Relaxed crystal structures

InGaAs2 (I-42d), relaxed in r2SCANh:
{"group": "I-42d", "cell": {"a": 5.883, "c": 11.671}, "sites": [["Ga", "4a", 0, 0, 0], ["In", "4b", 0, 0, 0.5], ["As", "8d", 0.2248, 0.25, 0.125]]}

MnInN2 (I-42d), relaxed in r2SCAN:
{"group": "I-42d", "cell": {"a": 4.777, "c": 9.573}, "sites": [["Mn", "4a", 0, 0, 0], ["In", "4b", 0, 0, 0.5], ["N", "8d", 0.2141, 0.25, 0.125]]}

InGaAs2 (P-42c), relaxed in r2SCAN:
{"group": "P-42c", "cell": {"a": 5.9, "c": 11.718}, "sites": [["Ga", "2e", 0, 0, 0], ["Ga", "2b", 0.5, 0, 0.25], ["In", "2f", 0.5, 0.5, 0], ["In", "2d", 0, 0.5, 0.25], ["As", "8n", 0.2527, 0.2274, 0.1249]]}
